Relaxed surfaces of TaVMo2B4 (Pm)

Miller indices refer to the conventional cell with roughly a = 6.3 Å, b = 3.1 Å, c = 4.5 Å, beta = 110.4°. A slab's termination, or an adsorbate's site, needn't be the most stable one. Unless it was free, the lattice is the bulk crystal's, which may come from another functional.

A (21-1) slab with P added as an adsorbate (B16Mo8PTa4V4), relaxed in RPBE with the first 16 atoms held:
33
Lattice="5.4859 0 0 0.1414 7.1084 0 0 0 22.2131" pbc="T T F"
B 2.57 2.286 6.283
B 5.385 5.931 6.295
Mo 0.789 3.765 6.528
V 3.439 0.191 6.568
B 4.312 2.253 6.733
B 1.626 5.893 6.674
Mo 0.708 0.907 6.895
Ta 3.533 4.513 6.852
B 4.388 0.938 8.349
B 1.707 4.563 8.402
Mo 2.525 2.352 8.544
V 5.328 5.907 8.553
Ta 5.305 3.112 9.002
Mo 2.608 6.627 8.997
B 0.578 0.849 9.158
B 3.366 4.459 9.214
B 0.792 6.657 10.51
B 3.449 3.187 10.557
Mo 4.259 0.981 10.727
V 1.594 4.508 10.726
Mo 4.37 5.271 11.092
Ta 1.561 1.727 11.152
B 2.49 6.581 11.333
B 5.15 3.091 11.354
B 5.148 1.78 12.788
V 3.378 3.18 12.774
B 2.583 5.332 12.823
Mo 0.661 6.642 12.757
Mo 0.67 3.835 13.213
Ta 3.245 0.383 13.352
B 4.328 5.272 13.376
B 1.199 1.568 13.555
P 2.266 2.511 14.819

A (21-1) slab with P added as an adsorbate (B16Mo8PTa4V4), relaxed in RPBE with the first 16 atoms held:
33
Lattice="5.4859 0 0 0.1414 7.1084 0 0 0 22.2131" pbc="T T F"
B 2.57 2.286 6.283
B 5.385 5.931 6.295
Mo 0.789 3.765 6.528
V 3.439 0.191 6.568
B 4.312 2.253 6.733
B 1.626 5.893 6.674
Mo 0.708 0.907 6.895
Ta 3.533 4.513 6.852
B 4.388 0.938 8.349
B 1.707 4.563 8.402
Mo 2.525 2.352 8.544
V 5.328 5.907 8.553
Ta 5.305 3.112 9.002
Mo 2.608 6.627 8.997
B 0.578 0.849 9.158
B 3.366 4.459 9.214
B 0.791 6.669 10.497
B 3.454 3.172 10.55
Mo 4.267 0.953 10.721
V 1.576 4.526 10.731
Ta 1.573 1.728 11.129
Mo 4.355 5.259 11.128
B 2.495 6.584 11.312
B 5.125 3.076 11.376
V 3.304 3.1 12.755
B 2.509 5.26 12.757
Mo 0.701 6.701 12.771
B 5.216 1.811 12.877
Mo 0.574 3.904 13.24
Ta 3.319 0.276 13.335
B 1.476 1.786 13.444
B 4.06 5.059 13.472
P 5.102 5.865 14.849
